Relaxed structures: amorphous C95H5 at 3.050 g/cm³

A learned potential made each cell by melting and quenching, and DFT then relaxed it at 0 K.

A cell of the glass, at a fixed density (C100H6), relaxed in r2SCAN+rVV10:
106
Lattice="8.6943 0 0 0 8.6943 0 0 0 8.6943" pbc="T T T"
C 2.448 2.034 0.021
C 4.683 1.479 0.266
C 3.772 2.673 0.323
C 8.411 1.782 0.37
C 6.115 1.939 0.434
C 2.196 5.395 0.58
C 4.26 7.283 0.615
C 3.702 4.846 0.731
C 6.17 5.778 0.652
C 2.814 7.706 0.727
C 0.63 0.688 0.812
C 6.271 4.329 0.848
C 1.448 4.209 1.089
C 4.677 5.908 1.126
C 1.951 1.322 1.193
C 1.973 6.642 1.298
C 6.582 8.069 1.316
C 4.33 0.698 1.514
C 2.88 0.25 1.574
C 0.12 4.679 1.556
C 7.076 6.675 1.603
C 5.042 8.1 1.584
C 8.038 2.408 1.747
C 3.664 3.497 1.701
C 6.672 1.813 1.91
C 7.903 3.809 1.903
C 8.458 6.035 1.958
C 0.91 6.902 2.087
C 0.05 0.424 2.174
C 7.162 0.364 2.247
C 2.265 3.603 2.265
C 6.502 4.08 2.285
H 4.561 1.285 2.376
C 1.746 2.146 2.518
C 4.832 5.944 2.746
C 0.294 1.766 2.768
C 6.012 2.804 2.941
C 4.739 7.476 2.931
C 0.891 8.134 2.887
C 7.409 6.193 3.043
C 2.427 8.61 2.972
C 6.256 5.237 3.213
C 4.505 3.013 3.263
C 2.424 4.665 3.353
C 3.323 7.608 3.455
C 6.732 0.153 3.621
C 2.464 1.363 3.642
C 3.713 5.347 3.719
H 8.458 3.712 3.785
C 5.659 8.068 3.936
C 3.774 1.867 4.054
C 0.011 1.687 4.244
C 8.155 6.732 4.312
C 0.132 8.044 4.258
C 6.597 3.031 4.361
C 4.536 4.211 4.434
C 1.455 4.737 4.397
C 8.089 3.018 4.534
C 7.804 0.513 4.561
C 6.083 4.474 4.552
C 3.193 6.662 4.569
C 1.586 1.052 5.007
C 0.539 5.828 4.979
H 6.095 2.406 5.091
H 7.377 6.818 5.075
C 5.377 7.714 5.237
C 1.211 8.287 5.204
C 1.464 3.732 5.315
C 3.965 1.408 5.44
C 1.759 6.918 5.522
C 4.192 7.063 5.599
C 0.043 3.519 5.783
C 3.983 3.916 5.787
C 6.753 5.027 5.8
C 7.27 0.555 5.952
C 8.362 4.997 6.026
C 2.584 1.624 6.128
C 2.595 3.291 6.133
C 6.03 8.498 6.272
C 4.842 0.854 6.378
C 5.919 5.214 6.847
C 7.547 1.473 6.899
C 8.47 2.578 6.876
C 4.606 4.45 6.886
C 3.774 7.006 6.882
C 2.302 6.819 7.03
C 2.371 4.035 7.499
C 0.157 5.378 7.453
C 2.701 0.926 7.564
H 6.285 3.435 7.625
C 5.994 7.717 7.616
C 4.211 0.625 7.708
C 1.757 5.485 7.705
C 6.466 6.209 7.85
C 7.958 6.468 7.762
C 4.55 7.752 7.915
C 2.055 8.088 8.007
C 0.303 2.685 8.098
C 3.791 4.035 8.123
H 8.486 4.566 8.092
C 8.226 7.713 8.19
C 7.17 1.19 8.356
C 1.556 3.25 8.488
C 0.719 8.309 8.525
C 6.959 8.41 8.566
C 6.218 3.328 8.684

A cell of the glass, at a fixed density (C98H4), relaxed in r2SCAN+rVV10:
102
Lattice="8.6314 0 0 0 8.6314 0 0 0 8.6314" pbc="T T T"
C 5.556 0.048 0
C 1.471 4.713 0.014
C 3.133 7.593 0.05
C 1.07 0.904 0.051
C 4.1 5.101 0.084
C 3.05 2.834 0.159
C 7.021 8.457 0.249
C 1.48 3.261 0.29
C 7.718 6.078 0.393
C 5.121 6.207 0.475
C 5.039 1.232 0.72
C 3.438 1.451 0.807
C 2.809 5.231 0.788
C 7.467 1.181 0.878
C 0.417 5.474 0.902
C 1.114 6.846 0.927
C 3.84 3.911 0.98
C 2.552 6.753 1.244
C 7.541 7.325 1.275
C 0.287 1.084 1.419
C 0.91 3.388 1.652
C 6.209 1.451 1.769
H 6.71 3.549 1.83
C 5.267 6.879 1.824
C 0.245 7.583 1.792
C 0.496 2.302 2.205
C 4.566 3.286 2.214
C 0.486 4.693 2.195
C 6.451 7.464 2.177
C 3.016 1.412 2.257
C 6.062 2.862 2.391
C 0.611 0.136 2.518
C 4.309 7.674 2.493
C 2.9 7.482 2.573
C 6.233 0.212 2.891
C 2.177 0.274 2.85
C 3.81 2.293 2.96
C 4.867 8.603 3.29
C 8.286 4.674 3.549
C 1.084 5.101 3.582
C 0.29 2.269 3.657
C 8.547 0.764 3.853
C 6.476 2.953 3.914
C 2.784 6.885 4.004
C 2 4.093 4.075
C 7.327 5.699 4.054
C 1.392 6.439 4.081
C 7.043 0.551 4.155
C 1.603 2.805 4.228
C 7.971 3.31 4.186
C 3.738 5.84 4.31
C 2.161 0.449 4.422
C 5.625 4.009 4.427
C 3.321 4.57 4.352
C 6.031 5.283 4.377
C 3.897 2.268 4.501
C 7.748 6.892 4.596
C 0.469 7.261 4.614
C 4.53 8.628 4.703
C 0.777 0.079 4.909
C 6.308 1.815 4.925
C 2.502 1.859 4.886
C 3.116 8.083 4.934
C 4.26 3.645 4.979
C 5.049 6.165 4.998
C 6.895 7.965 5.146
C 4.823 1.371 5.285
C 5.418 7.625 5.369
C 8.223 3.232 5.825
H 2.539 5.829 5.762
C 6.895 2.618 6.162
C 0.291 0.57 6.28
C 7.467 0.006 6.356
C 2.281 1.864 6.392
C 3.158 7.896 6.443
H 6.724 0.724 6.531
C 4.041 3.767 6.482
C 0.01 4.56 6.497
C 4.991 5.893 6.528
C 0.724 2.053 6.575
H 1.834 3.781 6.814
C 7.769 5.528 6.8
C 2.549 5.65 6.804
C 4.654 7.35 6.775
C 4.353 1.471 6.875
C 3.069 0.647 7.053
C 1.428 4.722 7.111
C 3.953 5.039 7.144
C 3.41 2.695 7.165
C 6.321 5.539 7.169
C 2.402 6.998 7.411
C 6.68 2.217 7.51
C 8.265 6.611 7.683
C 7.733 8.028 7.658
C 0.522 8.551 7.708
C 5.458 1.409 7.878
C 1.024 7.189 7.931
C 0.571 2.262 8.087
C 4.667 7.533 8.291
C 7.702 2.183 8.42
C 6.366 5.69 8.516
C 2.667 0.487 8.567

A cell of the glass, at a fixed density (C99H6), relaxed in r2SCAN+rVV10:
105
Lattice="8.6654 0 0 0 8.6654 0 0 0 8.6654" pbc="T T T"
C 0.684 2.865 0.034
C 4.608 7.214 0.043
C 0.467 0.593 0.324
C 4.621 2.77 0.392
C 8.39 5.548 0.537
C 7.103 4.714 0.705
C 8.31 7.017 0.681
C 7.715 1.221 0.823
H 4.612 1.76 0.77
C 2.014 3.12 0.78
C 3.193 0.329 1.107
H 2.043 4.177 1.058
C 2.418 7.054 1.085
C 7.036 7.557 1.067
C 8.25 2.537 1.336
C 4.747 5.091 1.282
C 6.107 5.556 1.374
C 3.764 7.626 1.353
C 7.018 0.252 1.618
C 4.738 3.569 1.615
C 1.975 0.834 1.751
C 7.273 3.596 1.794
C 0.262 6.258 1.84
C 1.879 2.32 2.122
C 1.614 6.667 2.117
H 3.852 3.396 2.228
C 6.587 6.643 2.217
C 6.093 0.38 2.544
C 5.915 3.109 2.498
C 0.364 2.238 2.641
C 4.187 5.673 2.564
H 3.165 5.338 2.713
C 4.252 7.191 2.721
C 1.393 0.123 2.894
C 7.97 5.926 2.963
C 7.594 4.335 3.105
H 1.386 4.811 3.12
C 5.719 7.642 3.094
C 5.783 1.699 3.168
C 0.373 0.859 3.339
C 1.845 7.453 3.418
C 2.305 2.934 3.533
C 6.123 4.168 3.652
C 5.01 5.163 3.675
C 0.027 3.269 3.767
C 1.316 4.05 3.895
C 3.317 7.546 3.854
H 3.44 8.591 4.059
C 4.849 1.494 4.259
C 8.323 6.459 4.265
C 0.998 7.055 4.615
C 6.071 7.892 4.619
C 8.545 0.723 4.724
C 6.212 1.535 4.686
C 2.576 2.252 4.695
C 4.676 5.617 4.883
C 7.065 0.343 5.074
C 3.787 1.615 5.054
C 6.289 3.988 5.141
C 0.078 2.305 5.153
C 3.926 6.854 5.168
C 1.599 4.691 5.253
C 1.775 6.012 5.423
C 7.795 5.928 5.462
C 5.068 7.801 5.547
C 0.736 8.269 5.595
C 6.34 2.612 5.664
C 7.448 4.65 5.706
C 1.544 2.425 5.788
C 5.206 4.77 5.947
C 1.932 0.069 6.298
C 7.723 2.582 6.251
C 2.902 6.488 6.294
C 4.33 3.714 6.408
C 1.7 3.765 6.429
C 4.227 1.434 6.49
C 7.387 0.235 6.645
C 5.204 2.572 6.694
C 7.703 6.643 6.687
C 4.916 0.048 6.754
C 8.453 7.867 6.843
C 1.77 1.401 6.893
C 7.795 3.914 6.95
C 2.634 7.718 7.119
C 7.898 1.537 7.217
C 3.108 3.96 7.189
C 5.689 5.287 7.427
C 3.126 5.432 7.521
C 6.572 6.483 7.452
C 6.216 0.169 7.598
C 3.1 1.648 7.58
C 0.534 3.936 7.565
C 3.959 8.146 7.726
C 0.628 1.573 7.913
C 6.603 4.114 8.008
C 5.823 2.755 8.111
C 1.843 5.828 8.131
C 0.712 5.16 8.24
C 6.789 1.511 8.253
C 3.21 2.942 8.379
C 4.44 5.695 8.397
C 1.83 7.24 8.382
C 0.447 7.866 8.421
C 3.423 0.579 8.49
C 6.126 7.538 8.456

A cell of the glass, at a fixed density (C97H4), relaxed in r2SCAN+rVV10:
101
Lattice="8.602 0 0 0 8.602 0 0 0 8.602" pbc="T T T"
C 1.917 1.938 0.019
C 0.148 0.038 0.117
C 7.11 5.366 0.057
C 2.976 0.867 0.294
C 6.604 2.604 0.271
C 7.445 7.877 0.332
C 5.783 1.322 0.484
C 0.488 3.657 0.648
C 2.669 5.338 0.689
C 8.094 2.441 0.754
C 3.634 6.562 0.789
H 6.134 3.339 0.924
C 4.974 5.983 0.944
C 1.764 2.966 1.093
H 3.866 3.574 1.114
C 1.32 5.889 1.245
C 2.909 4.02 1.388
C 7.479 5.152 1.502
C 0.298 4.779 1.643
C 2.919 0.324 1.698
C 7.129 7.67 1.837
C 5.763 1.089 1.974
C 3.285 7.475 1.951
C 8.212 1.979 2.185
C 1.37 2.131 2.295
C 5.441 5.989 2.335
C 6.984 6.285 2.34
H 7.986 8.125 2.327
C 1.923 6.764 2.511
C 5.849 8.319 2.517
C 2.112 0.949 2.601
C 2.978 4.441 2.803
C 4.721 7.279 2.771
C 6.938 1.498 2.892
C 5.347 4.663 3.024
C 0.374 2.792 3.13
C 0.465 4.277 3.061
C 6.616 4.037 3.174
C 4.208 4.042 3.413
C 2.545 5.723 3.412
C 1.065 7.626 3.464
C 1.441 0.286 3.711
C 1.809 4.486 3.697
C 7.641 6.137 3.66
C 6.476 2.651 3.781
C 6.462 0.222 3.86
C 7.799 4.731 3.858
C 5.137 2.095 4.099
C 4.296 7.189 4.129
C 4.072 2.883 4.223
C 8.506 7.122 4.327
C 0.151 2.325 4.535
C 3.414 6.222 4.464
C 7.236 7.925 4.724
C 5.324 0.816 4.764
C 0.748 1.023 4.773
C 1.983 3.696 4.899
C 4.214 8.361 4.935
C 2.915 2.677 5.022
C 7.365 2.761 5.044
H 5.442 5.202 5.063
C 7.965 4.212 5.233
C 0.693 3.46 5.47
C 0.322 6.682 5.691
C 3.099 8.105 5.69
C 2.855 6.568 5.783
C 5.86 5.071 6.047
C 0.847 0.735 6.093
C 1.454 6.153 6.138
C 6.862 7.659 6.058
C 5.731 1.215 6.231
C 2.962 1.762 6.327
C 7.32 5.109 6.285
C 7.055 2.142 6.41
C 2.32 0.383 6.501
C 7.741 6.592 6.593
C 0.806 3.006 6.848
C 4.402 1.814 6.943
C 5.461 3.975 6.944
C 5.987 8.516 6.899
C 0.008 1.688 6.976
C 4.308 3.278 7.116
C 3.648 6.114 7.1
C 5.1 5.592 7.174
C 2.183 2.624 7.304
C 3.103 3.751 7.412
C 6.665 3.221 7.486
C 1.31 5.45 7.463
C 7.577 4.407 7.587
C 0.427 4.141 7.772
C 2.719 5.105 7.788
C 4.876 8.241 7.937
C 3.666 7.309 8.048
C 2.499 8.342 7.961
C 7.885 6.598 8.203
C 4.413 1.074 8.287
C 6.276 0.002 8.391
C 1.177 7.856 8.394
C 0.297 1.451 8.467
C 5.694 5.682 8.485
C 0.778 6.458 8.507

A cell of the glass, at a fixed density (C99H6), relaxed in r2SCAN+rVV10:
105
Lattice="8.6654 0 0 0 8.6654 0 0 0 8.6654" pbc="T T T"
H 5.241 5.243 0.022
C 1.401 7.09 0.068
H 5.452 2.043 0.318
C 8.298 2.816 0.306
C 4.207 5.449 0.296
C 4.841 7.733 0.346
C 1.319 5.627 0.423
C 1.808 1.326 0.505
C 6.05 8.295 0.46
C 2.89 0.282 0.694
C 2.241 2.808 0.721
C 8.14 1.528 1.012
C 3.671 3.049 0.991
C 0.067 5.192 1.125
C 4.215 6.688 1.2
C 2.033 7.797 1.176
C 0.599 0.862 1.286
C 3.615 4.554 1.346
C 8.624 3.671 1.48
C 2.299 5.357 1.637
C 6.495 0.035 1.759
C 3.711 0.761 1.88
C 7.04 1.254 1.856
C 8.113 6.149 1.884
C 2.819 6.773 1.865
C 4.132 2.045 1.957
C 1.423 3.217 2.055
C 1.04 8.411 2.128
C 6.486 4.456 2.425
C 6.853 5.817 2.451
C 7.548 3.503 2.586
C 4.577 6.343 2.726
C 0.108 7.266 2.677
C 5.309 4.002 2.793
C 1.823 4.511 2.823
C 4.174 4.82 2.778
C 6.646 2.189 2.903
C 5.107 2.571 2.917
C 5.956 6.676 2.965
C 6.358 8.08 3.084
C 3.413 0.065 3.185
C 1.832 0.496 3.261
C 1.621 2.145 3.282
C 3.396 7.143 3.266
C 7.803 7.939 3.559
C 3.045 4.295 3.745
C 8.299 3.852 3.812
C 0.659 6.434 3.822
C 0.719 4.954 3.888
C 5.758 0.274 4.22
C 4.394 2.192 4.219
C 0.369 2.581 4.25
C 2.956 2.77 4.188
C 4.271 0.67 4.296
C 6.592 1.639 4.325
C 8.431 0.161 4.535
C 1.299 0.011 4.586
H 7.564 4.107 4.554
C 2.89 6.656 4.728
C 7.989 1.504 4.808
C 1.436 7.151 4.864
C 2.834 5.072 5.049
C 5.581 2.372 5.277
C 1.346 4.623 5.305
C 7.556 7.853 5.254
C 6.131 8.037 5.289
C 1.021 3.108 5.475
C 3.582 0.259 5.627
C 2.158 0.778 5.627
C 2.332 2.426 5.585
C 5.237 7.164 5.835
C 3.746 7.404 5.788
C 6.11 3.648 5.951
C 5.226 4.709 6.183
C 3.695 4.612 6.331
C 0.862 6.804 6.314
C 7.97 1.512 6.361
C 7.464 3.788 6.437
C 5.843 5.972 6.365
C 8.588 2.847 6.527
C 8.047 7.216 6.46
C 5.348 1.632 6.585
C 0.852 5.309 6.592
C 7.205 6.057 6.637
C 3.09 3.114 6.774
C 8.01 4.988 6.768
C 1.558 0.348 6.89
C 4.174 0.739 6.96
C 6.638 1.242 7.112
C 0.154 0.578 7.152
C 3.189 7.125 7.204
C 4.15 2.2 7.327
C 1.747 7.52 7.325
C 3.283 5.57 7.594
C 7.994 8.174 7.664
C 0.662 2.762 7.791
C 1.831 4.974 7.834
C 1.17 1.352 7.865
C 6.771 0.218 7.99
C 1.958 3.488 7.976
C 3.867 8.296 8.064
H 5.279 3.608 8.309
H 8.431 7.616 8.513
C 4.701 2.729 8.587
H 7.34 3.146 8.57

A cell of the glass, at a fixed density (C100H6), relaxed in r2SCAN+rVV10:
106
Lattice="8.6943 0 0 0 8.6943 0 0 0 8.6943" pbc="T T T"
C 8.564 6.797 0.133
C 5.19 4.908 0.191
C 7.677 0.683 0.424
C 3.461 6.501 0.461
C 0.361 1.434 0.566
C 4.085 0.362 0.674
C 3.017 5.107 0.85
C 5.487 1.065 0.898
C 2.694 2.612 0.889
C 1.462 0.594 1.085
C 7.404 3.397 1.175
C 2.727 1.211 1.314
C 1.602 4.813 1.293
C 7.427 4.927 1.309
C 5.876 7.071 1.339
C 4.234 4.462 1.352
C 6.019 5.533 1.385
C 4.341 7.493 1.423
C 1.607 7.914 1.354
C 3.98 3.074 1.463
C 0.417 7.029 1.487
C 0.118 2.661 1.556
C 5.144 2.224 1.68
C 1.53 3.342 1.736
C 6.805 0.548 1.765
C 6.375 2.867 2.23
C 0.919 5.789 2.189
C 6.719 7.858 2.4
C 5.138 4.987 2.504
C 8.207 5.416 2.557
C 8.062 7.133 2.575
C 2.85 1.572 2.834
C 7.089 1.67 2.849
C 4.129 2.291 2.775
C 8.48 2.121 2.881
C 3.966 7.361 2.983
C 2.464 7.675 2.97
C 1.9 2.957 3.196
C 5.812 3.83 3.282
H 3.432 5.413 3.465
C 4.391 5.885 3.465
C 1.482 6.531 3.482
C 2.341 0.407 3.646
H 1.275 0.549 3.642
C 0.683 2.357 3.844
C 0.179 7.33 3.776
C 8.131 4.738 3.881
C 6.196 7.922 3.872
C 4.673 2.954 3.961
C 2.498 4.043 4.166
H 6.437 6.918 4.188
C 4.721 8.103 4.237
C 6.724 1.519 4.298
C 6.838 4.176 4.355
C 1.758 5.384 4.613
C 7.091 0.091 4.779
C 5.277 1.877 4.789
C 3.653 3.724 4.781
C 8.476 8.076 4.802
C 0.341 4.971 4.887
C 2.855 0.848 4.981
C 4.895 5.763 5.009
C 4.326 0.732 5.116
C 7.135 2.79 5.194
C 6.331 5.328 5.199
C 0.764 2.134 5.314
C 4.515 7.187 5.467
C 2.049 1.623 5.824
C 4.227 4.491 5.934
C 5.897 2.484 6.039
C 8.38 2.668 5.996
C 2.268 6.068 6.005
C 7.188 5.798 6.097
C 3.107 7.288 6.162
C 0.337 7.909 6.19
C 6.702 0.006 6.25
C 8.594 5.36 6.285
H 1.139 8.642 6.38
C 5.357 7.857 6.506
C 0.906 6.499 6.601
C 4.685 0.52 6.692
C 5.268 3.639 6.725
H 6.879 6.585 6.737
C 6.015 1.241 6.936
C 3.328 5.172 6.957
C 7.856 8.244 6.978
C 2.368 1.721 7.266
C 2.891 7.953 7.388
C 8.404 3.061 7.477
C 3.563 0.489 7.708
C 0.005 4.568 7.682
C 5.39 7.084 7.716
C 5.771 3.86 7.97
C 0.915 2.223 8.054
C 2.596 4.428 8.067
H 6.93 5.616 8.121
C 4.408 6.001 8.054
C 1.134 6.47 8.086
C 2.306 2.894 8.187
C 6.495 1.492 8.405
C 6.958 2.959 8.431
C 1.262 4.99 8.397
C 7.654 7.996 8.391
C 7.841 5.452 8.648
C 2.276 7.276 8.6
C 6.255 7.471 8.666
